Relaxed structures: Pnma LaRhO3(100) on Pnma NdGaO3(001)

1 cell of LaRhO3(100) on 1 of NdGaO3(001), with [001] along [100]; the film is strained by −0.2% and −2.2% in the plane and +1.5% along its normal. The learned potential PET-MAD placed the film on the substrate, for up to three pairs of terminations. DFT then relaxed up to 6 Å on each side of the interface, with the rest of the substrate held and the rest of the film rigid, and the same atoms of each slab alone.

The interface (14 Ga, 16 La, 14 Nd, 90 O and 16 Rh atoms), relaxed in r2SCAN+rVV10:
150
Lattice="5.5025 0 0 0 7.7085 0 0 0 56" pbc="T T F"
O 1.823 0.044 7.212
O 1.821 3.811 7.213
O 5.271 5.782 7.819
Nd 2.832 1.931 8.146
Nd 2.754 5.785 8.128
Ga 0.217 3.917 8.212
Ga 0.218 7.65 8.212
O 5.381 1.927 8.253
O 4.04 4.003 9.364
O 4.041 7.559 9.365
O 1.213 4.1 9.835
O 1.214 7.458 9.833
O 2.672 1.927 10.565
Nd 0.121 1.928 10.881
Nd 5.337 5.782 10.89
Ga 2.776 0.013 10.957
Ga 2.776 3.843 10.958
O 2.856 5.782 11.279
O 4.34 0.293 12.128
O 4.34 3.561 12.128
O 1.591 0.33 12.548
O 1.591 3.524 12.548
O 0.095 5.781 13.26
Nd 2.995 1.927 13.637
Ga 0 0 13.693
Ga 0 3.854 13.693
Nd 2.507 5.781 13.75
O 5.408 1.927 14.127
O 3.911 4.184 14.839
O 3.911 7.379 14.839
O 1.16 4.184 15.259
O 1.16 7.379 15.259
O 2.657 1.927 15.971
Nd 5.259 5.781 16.349
Ga 2.751 0 16.405
Ga 2.751 3.854 16.405
Nd 0.244 1.927 16.461
O 2.846 5.781 16.838
O 4.343 0.33 17.55
O 4.343 3.524 17.55
O 1.591 0.33 17.971
O 1.591 3.524 17.971
O 0.095 5.781 18.683
Ga 0 0 19.116
Nd 2.995 1.927 19.06
Ga 0 3.854 19.116
Nd 2.507 5.781 19.173
O 5.408 1.927 19.55
O 3.898 4.102 20.238
O 3.898 7.461 20.238
O 1.156 4.2 20.662
O 1.156 7.363 20.663
O 2.539 1.927 21.571
Ga 2.74 3.915 21.802
Ga 2.74 7.648 21.802
Nd 0.15 1.927 21.866
Nd 5.353 5.781 21.91
O 3 5.782 22.175
O 4.281 0.357 22.986
O 4.281 3.497 22.986
O 1.511 3.927 23.352
O 1.512 7.635 23.352
Nd 2.777 1.927 24.299
O 5.101 5.781 24.338
Ga 5.459 3.87 24.539
Ga 5.459 7.693 24.539
O 0.36 1.927 24.641
Nd 2.634 5.781 24.687
O 3.853 0.304 25.673
O 3.853 3.55 25.673
O 1.127 4.233 26.095
O 1.126 7.329 26.095
La 5.394 1.927 27.057
O 3.274 5.781 27.061
Rh 2.719 3.88 27.344
Rh 2.719 7.683 27.344
O 2.176 1.927 27.442
La 0.064 5.781 27.643
O 4.388 0.356 28.508
O 4.389 3.498 28.508
O 1.616 4.242 29.057
O 1.616 7.32 29.056
La 2.792 1.926 29.853
O 4.879 5.782 30.021
Rh 5.448 3.863 30.233
Rh 5.449 7.7 30.232
O 0.519 1.927 30.375
La 2.603 5.78 30.599
O 3.771 0.377 31.396
O 3.768 3.478 31.394
O 1.015 4.22 31.966
O 1.025 7.337 31.957
La 5.364 1.928 32.758
O 3.266 5.782 32.955
Rh 2.703 0.001 33.129
Rh 2.703 3.855 33.127
O 2.141 1.928 33.302
La 0.042 5.783 33.497
O 4.385 0.371 34.293
O 4.385 3.482 34.296
O 1.638 4.224 34.867
O 1.63 7.336 34.862
La 2.793 1.928 35.663
O 4.891 5.782 35.858
Rh 5.452 0 36.033
Rh 5.455 3.856 36.029
O 0.514 1.928 36.204
La 2.612 5.782 36.402
O 3.769 0.368 37.196
O 3.774 3.485 37.2
O 1.015 4.22 37.773
O 1.025 7.337 37.764
La 5.364 1.928 38.565
O 3.266 5.782 38.762
Rh 2.703 0.001 38.936
Rh 2.703 3.855 38.934
O 2.141 1.928 39.109
La 0.042 5.783 39.304
O 4.385 0.371 40.1
O 4.385 3.482 40.103
O 1.638 4.224 40.674
O 1.63 7.336 40.669
La 2.793 1.928 41.47
O 4.891 5.782 41.665
Rh 5.452 0 41.84
Rh 5.455 3.856 41.836
O 0.514 1.928 42.011
La 2.612 5.782 42.209
O 3.769 0.368 43.003
O 3.774 3.485 43.007
O 1.023 4.181 43.578
O 1.03 7.346 43.554
La 5.345 1.894 44.39
O 3.246 5.801 44.556
Rh 2.693 0.044 44.738
Rh 2.687 3.847 44.786
La 0.023 5.734 45.045
O 2.107 1.94 45.092
O 4.431 3.571 45.814
O 4.234 0.5 46.065
O 1.557 7.122 46.224
O 1.663 4.184 46.552
Rh 0.296 0.205 47.502
La 2.802 2.018 47.527
O 5.116 5.929 47.522
Rh 5.348 3.895 47.574
La 2.805 5.863 47.907
O 0.219 2.031 47.993
O 1.936 0.136 48.694
O 3.698 3.81 48.674

The strained slab of Pnma LaRhO3(100) alone (16 La, 48 O and 16 Rh atoms), relaxed in r2SCAN+rVV10:
80
Lattice="5.5025 0 0 0 7.7085 0 0 0 35.84" pbc="T T F"
O 0.892 3.961 6.732
O 4.629 7.614 6.711
O 2.925 5.7 7.367
La 5.486 1.9 7.489
Rh 2.541 3.859 7.836
O 2.266 1.802 7.941
La 0.004 5.746 7.896
Rh 2.994 7.512 7.905
O 4.363 3.54 8.88
O 4.286 0.576 9.179
O 1.478 7.22 9.37
O 1.647 4.138 9.587
O 4.839 5.771 10.331
La 2.738 1.967 10.369
Rh 5.411 3.86 10.628
Rh 5.418 7.667 10.67
O 0.461 1.908 10.848
La 2.569 5.82 11.02
O 3.761 3.52 11.837
O 3.753 0.358 11.853
O 0.994 4.219 12.405
O 1.005 7.336 12.396
La 5.343 1.927 13.197
O 3.245 5.781 13.394
Rh 2.683 0 13.568
Rh 2.682 3.854 13.566
O 2.12 1.927 13.741
La 0.022 5.782 13.936
O 4.364 0.37 14.732
O 4.364 3.481 14.735
O 1.617 4.223 15.306
O 1.61 7.335 15.301
La 2.772 1.927 16.102
O 4.87 5.781 16.297
Rh 5.432 0 16.472
Rh 5.435 3.855 16.468
O 0.494 1.927 16.643
La 2.592 5.781 16.84
O 3.748 0.367 17.634
O 3.753 3.484 17.639
O 0.994 4.219 18.212
O 1.005 7.336 18.203
La 5.343 1.927 19.004
O 3.245 5.781 19.201
Rh 2.683 0 19.375
Rh 2.682 3.854 19.373
O 2.12 1.927 19.548
La 0.022 5.782 19.743
O 4.364 0.37 20.539
O 4.364 3.481 20.542
O 1.617 4.223 21.113
O 1.61 7.335 21.108
La 2.772 1.927 21.909
O 4.87 5.781 22.104
Rh 5.432 0 22.279
Rh 5.435 3.855 22.275
O 0.494 1.927 22.45
La 2.592 5.781 22.647
O 3.748 0.367 23.441
O 3.753 3.484 23.446
O 1.003 4.18 24.017
O 1.01 7.345 23.993
La 5.325 1.893 24.829
O 3.226 5.8 24.995
Rh 2.673 0.044 25.177
Rh 2.667 3.846 25.225
O 2.086 1.939 25.53
La 0.003 5.734 25.484
O 4.411 3.57 26.252
O 4.214 0.499 26.503
O 1.537 7.121 26.663
O 1.643 4.183 26.991
Rh 0.276 0.204 27.941
La 2.782 2.017 27.966
Rh 5.328 3.894 28.012
O 5.096 5.928 27.961
La 2.784 5.862 28.346
O 0.199 2.03 28.431
O 1.915 0.135 29.133
O 3.677 3.809 29.113

The interface (14 Ga, 16 La, 14 Nd, 90 O and 16 Rh atoms), relaxed in r2SCAN+rVV10:
150
Lattice="5.5025 0 0 0 7.7085 0 0 0 56" pbc="T T F"
O 1.823 0.044 7.233
O 1.821 3.811 7.234
O 5.271 5.782 7.84
Nd 2.754 5.785 8.149
Nd 2.832 1.931 8.167
Ga 0.217 3.917 8.233
Ga 0.218 7.65 8.233
O 5.381 1.927 8.274
O 4.04 4.003 9.385
O 4.041 7.559 9.386
O 1.213 4.1 9.856
O 1.214 7.458 9.854
O 2.672 1.927 10.586
Nd 0.121 1.928 10.902
Nd 5.337 5.782 10.911
Ga 2.776 0.013 10.978
Ga 2.776 3.843 10.979
O 2.856 5.782 11.3
O 4.34 0.293 12.149
O 4.34 3.561 12.149
O 1.591 0.33 12.569
O 1.591 3.524 12.569
O 0.095 5.781 13.281
Ga 0 0 13.714
Nd 2.995 1.927 13.658
Ga 0 3.854 13.714
Nd 2.507 5.781 13.771
O 5.408 1.927 14.148
O 3.911 4.184 14.86
O 3.911 7.379 14.86
O 1.16 4.184 15.28
O 1.16 7.379 15.28
O 2.657 1.927 15.992
Ga 2.751 0 16.426
Ga 2.751 3.854 16.426
Nd 5.259 5.781 16.369
Nd 0.244 1.927 16.482
O 2.846 5.781 16.859
O 4.343 0.33 17.572
O 4.343 3.524 17.572
O 1.591 0.33 17.992
O 1.591 3.524 17.992
O 0.095 5.781 18.704
Ga 0 0 19.137
Nd 2.995 1.927 19.081
Ga 0 3.854 19.137
Nd 2.507 5.781 19.194
O 5.408 1.927 19.571
O 3.898 4.102 20.259
O 3.898 7.46 20.259
O 1.157 4.2 20.684
O 1.157 7.363 20.683
O 2.54 1.927 21.592
Ga 2.74 3.915 21.822
Ga 2.74 7.648 21.823
Nd 0.151 1.927 21.887
Nd 5.353 5.781 21.931
O 3.001 5.781 22.196
O 4.282 0.357 23.007
O 4.282 3.497 23.007
O 1.513 3.927 23.373
O 1.513 7.636 23.373
Nd 2.778 1.927 24.32
O 5.103 5.781 24.359
Ga 5.46 3.87 24.56
Ga 5.46 7.693 24.56
O 0.361 1.927 24.662
Nd 2.635 5.781 24.708
O 3.855 0.304 25.694
O 3.854 3.55 25.694
O 1.128 4.233 26.116
O 1.128 7.33 26.116
La 5.395 1.927 27.078
O 3.276 5.782 27.082
Rh 2.721 3.88 27.365
Rh 2.721 7.683 27.365
O 2.178 1.927 27.463
La 0.066 5.782 27.664
O 4.39 0.357 28.529
O 4.39 3.498 28.529
O 1.617 4.242 29.078
O 1.618 7.321 29.077
La 2.794 1.926 29.874
O 4.881 5.782 30.042
Rh 5.45 3.864 30.254
Rh 5.451 7.7 30.253
O 0.52 1.928 30.396
La 2.605 5.781 30.62
O 3.773 0.378 31.417
O 3.769 3.478 31.415
O 1.016 4.22 31.987
O 1.027 7.338 31.978
La 5.366 1.929 32.779
O 3.268 5.783 32.976
Rh 2.704 3.856 33.148
Rh 2.705 0.002 33.15
O 2.142 1.929 33.323
La 0.044 5.783 33.518
O 4.387 0.372 34.314
O 4.387 3.483 34.317
O 1.639 4.225 34.888
O 1.632 7.337 34.883
La 2.795 1.929 35.684
O 4.893 5.783 35.879
Rh 5.454 0.001 36.054
Rh 5.457 3.857 36.05
O 0.516 1.928 36.225
La 2.614 5.783 36.423
O 3.771 0.369 37.217
O 3.776 3.485 37.221
O 1.016 4.22 37.794
O 1.027 7.338 37.785
La 5.366 1.929 38.586
O 3.268 5.783 38.783
Rh 2.705 0.002 38.957
Rh 2.704 3.856 38.955
O 2.142 1.929 39.13
La 0.044 5.783 39.325
O 4.387 0.372 40.121
O 4.387 3.483 40.124
O 1.639 4.225 40.695
O 1.632 7.337 40.69
La 2.795 1.929 41.491
O 4.893 5.783 41.686
Rh 5.454 0.001 41.861
Rh 5.457 3.857 41.857
O 0.516 1.928 42.032
La 2.614 5.783 42.23
O 3.771 0.369 43.024
O 3.776 3.485 43.028
O 1.035 4.214 43.59
O 1.039 7.352 43.587
La 5.406 1.93 44.362
O 3.276 5.782 44.582
Rh 2.707 0.001 44.807
Rh 2.707 3.853 44.805
O 2.153 1.928 45.073
La 0.1 5.783 45.142
O 4.435 0.325 45.819
O 4.436 3.535 45.818
O 1.626 4.217 46.534
O 1.624 7.341 46.532
La 2.758 1.929 47.462
O 4.929 5.781 47.488
Rh 5.313 0.084 47.603
Rh 5.314 3.767 47.602
O 0.366 1.926 47.905
La 2.717 5.783 48.063
O 3.664 0.15 48.674
O 3.665 3.707 48.672

The strained slab of Pnma LaRhO3(100) alone (16 La, 48 O and 16 Rh atoms), relaxed in r2SCAN+rVV10:
80
Lattice="5.5025 0 0 0 7.7085 0 0 0 35.84" pbc="T T F"
O 0.822 3.998 6.757
O 0.821 7.568 6.757
La 5.321 1.929 7.324
O 3.059 5.783 7.541
Rh 2.469 3.929 7.825
Rh 2.47 7.638 7.824
O 1.986 1.929 8.024
La 5.417 5.783 7.987
O 4.327 0.378 8.919
O 4.327 3.48 8.919
O 1.645 4.195 9.601
O 1.644 7.368 9.598
La 2.807 1.927 10.301
O 4.885 5.783 10.385
Rh 5.435 0.006 10.628
Rh 5.434 3.851 10.629
O 0.494 1.929 10.851
La 2.632 5.782 11.066
O 3.776 0.359 11.844
O 3.773 3.499 11.842
O 1 4.221 12.404
O 1.01 7.339 12.395
La 5.349 1.93 13.195
O 3.251 5.784 13.393
Rh 2.688 0.003 13.567
Rh 2.688 3.857 13.565
O 2.126 1.93 13.739
La 0.027 5.785 13.935
O 4.37 0.373 14.731
O 4.37 3.484 14.734
O 1.623 4.226 15.305
O 1.615 7.338 15.299
La 2.778 1.93 16.1
O 4.876 5.784 16.295
Rh 5.437 0.002 16.471
Rh 5.44 3.858 16.467
O 0.499 1.929 16.642
La 2.597 5.784 16.839
O 3.754 0.37 17.633
O 3.759 3.486 17.637
O 1 4.221 18.211
O 1.01 7.339 18.202
La 5.349 1.93 19.003
O 3.251 5.784 19.2
Rh 2.688 0.003 19.374
Rh 2.688 3.857 19.372
O 2.126 1.93 19.546
La 0.027 5.785 19.742
O 4.37 0.373 20.538
O 4.37 3.484 20.541
O 1.623 4.226 21.112
O 1.615 7.338 21.106
La 2.778 1.93 21.907
O 4.876 5.784 22.102
Rh 5.437 0.002 22.278
Rh 5.44 3.858 22.274
O 0.499 1.929 22.449
La 2.597 5.784 22.646
O 3.754 0.37 23.44
O 3.759 3.486 23.444
O 1.019 4.215 24.006
O 1.022 7.354 24.004
La 5.39 1.931 24.779
O 3.259 5.784 24.998
Rh 2.69 0.002 25.223
Rh 2.69 3.855 25.222
O 2.136 1.929 25.489
La 0.084 5.784 25.558
O 4.418 0.326 26.235
O 4.419 3.536 26.234
O 1.607 7.342 26.949
O 1.61 4.218 26.951
La 2.741 1.93 27.879
O 4.912 5.782 27.905
Rh 5.296 0.086 28.02
Rh 5.297 3.768 28.019
O 0.35 1.927 28.322
La 2.701 5.784 28.48
O 3.648 0.152 29.091
O 3.648 3.708 29.089

The interface (14 Ga, 16 La, 14 Nd, 90 O and 16 Rh atoms), relaxed in r2SCAN+rVV10:
150
Lattice="5.5025 0 0 0 7.7085 0 0 0 56" pbc="T T F"
O 3.449 0.151 7.141
O 1.671 3.879 7.156
O 0.166 6.019 7.835
Ga 5.07 0.04 8.1
Nd 2.657 2.074 8.205
Ga 0.163 4.015 8.193
Nd 2.57 5.934 8.171
O 0.077 1.833 8.314
O 4.004 4.089 9.027
O 4.171 7.469 9.734
O 1.39 7.52 9.77
O 1.181 4.035 9.861
O 2.804 1.987 10.632
Nd 0.1 1.84 10.892
Nd 5.409 5.813 10.939
Ga 2.779 0.016 11.041
Ga 2.717 3.843 11.092
O 2.833 5.734 11.348
O 4.379 3.582 12.129
O 4.317 0.293 12.268
O 1.591 0.33 12.618
O 1.591 3.524 12.618
O 0.095 5.781 13.331
Nd 2.995 1.927 13.708
Ga 0 0 13.764
Ga 0 3.854 13.764
Nd 2.507 5.781 13.82
O 5.408 1.927 14.198
O 3.911 4.184 14.91
O 3.911 7.379 14.91
O 1.16 4.184 15.33
O 1.16 7.379 15.33
O 2.657 1.927 16.042
Nd 5.259 5.781 16.419
Ga 2.751 0 16.476
Nd 0.244 1.927 16.532
Ga 2.751 3.854 16.476
O 2.846 5.781 16.909
O 4.343 0.33 17.621
O 4.343 3.524 17.621
O 1.591 0.33 18.041
O 1.591 3.524 18.041
O 0.095 5.781 18.753
Nd 2.995 1.927 19.131
Ga 0 0 19.187
Ga 0 3.854 19.187
Nd 2.507 5.781 19.243
O 5.408 1.927 19.621
O 3.898 4.103 20.309
O 3.898 7.46 20.309
O 1.157 4.2 20.733
O 1.157 7.363 20.733
O 2.54 1.927 21.641
Nd 0.151 1.927 21.937
Ga 2.74 3.915 21.872
Ga 2.74 7.648 21.872
Nd 5.352 5.781 21.979
O 3 5.782 22.246
O 4.282 0.357 23.056
O 4.282 3.497 23.056
O 1.513 3.926 23.422
O 1.513 7.637 23.422
Nd 2.777 1.927 24.37
O 5.103 5.781 24.407
Ga 5.46 3.87 24.609
Ga 5.46 7.693 24.609
O 0.36 1.928 24.712
Nd 2.635 5.781 24.757
O 3.854 0.304 25.743
O 3.854 3.55 25.743
O 1.128 4.233 26.164
O 1.127 7.329 26.164
La 5.395 1.927 27.127
O 3.275 5.781 27.131
Rh 2.72 3.88 27.413
Rh 2.72 7.683 27.413
O 2.177 1.927 27.511
La 0.065 5.781 27.712
O 4.389 0.356 28.577
O 4.389 3.498 28.577
O 1.616 4.242 29.126
O 1.617 7.32 29.125
La 2.793 1.926 29.921
O 4.88 5.782 30.09
Rh 5.449 3.863 30.301
Rh 5.45 7.7 30.3
O 0.519 1.927 30.443
La 2.604 5.781 30.667
O 3.772 0.378 31.465
O 3.769 3.478 31.463
O 1.016 4.22 32.035
O 1.026 7.337 32.026
La 5.365 1.928 32.826
O 3.267 5.782 33.023
Rh 2.704 0.001 33.197
Rh 2.704 3.855 33.196
O 2.142 1.928 33.37
La 0.043 5.783 33.566
O 4.386 0.371 34.362
O 4.386 3.482 34.365
O 1.639 4.224 34.936
O 1.631 7.336 34.93
La 2.794 1.928 35.731
O 4.892 5.782 35.926
Rh 5.453 0 36.102
Rh 5.456 3.856 36.097
O 0.515 1.928 36.272
La 2.613 5.782 36.47
O 3.77 0.368 37.264
O 3.775 3.485 37.268
O 1.016 4.22 37.842
O 1.026 7.337 37.833
La 5.365 1.928 38.633
O 3.267 5.782 38.83
Rh 2.704 0.001 39.004
Rh 2.704 3.855 39.003
O 2.142 1.928 39.177
La 0.043 5.783 39.372
O 4.386 0.371 40.169
O 4.386 3.482 40.172
O 1.639 4.224 40.743
O 1.631 7.336 40.737
La 2.794 1.928 41.538
O 4.892 5.782 41.733
Rh 5.453 0 41.909
Rh 5.456 3.856 41.904
O 0.515 1.928 42.079
La 2.613 5.782 42.277
O 3.77 0.368 43.071
O 3.775 3.485 43.075
O 1.024 4.181 43.646
O 1.031 7.346 43.622
La 5.346 1.894 44.458
O 3.247 5.801 44.624
Rh 2.694 0.044 44.806
Rh 2.688 3.847 44.854
La 0.024 5.734 45.113
O 2.108 1.94 45.16
O 4.432 3.571 45.882
O 4.235 0.5 46.133
O 1.558 7.122 46.292
O 1.664 4.184 46.62
Rh 0.297 0.205 47.571
La 2.803 2.018 47.596
Rh 5.349 3.895 47.642
O 5.117 5.929 47.59
La 2.806 5.863 47.976
O 0.22 2.031 48.061
O 3.699 3.81 48.742
O 1.937 0.136 48.762
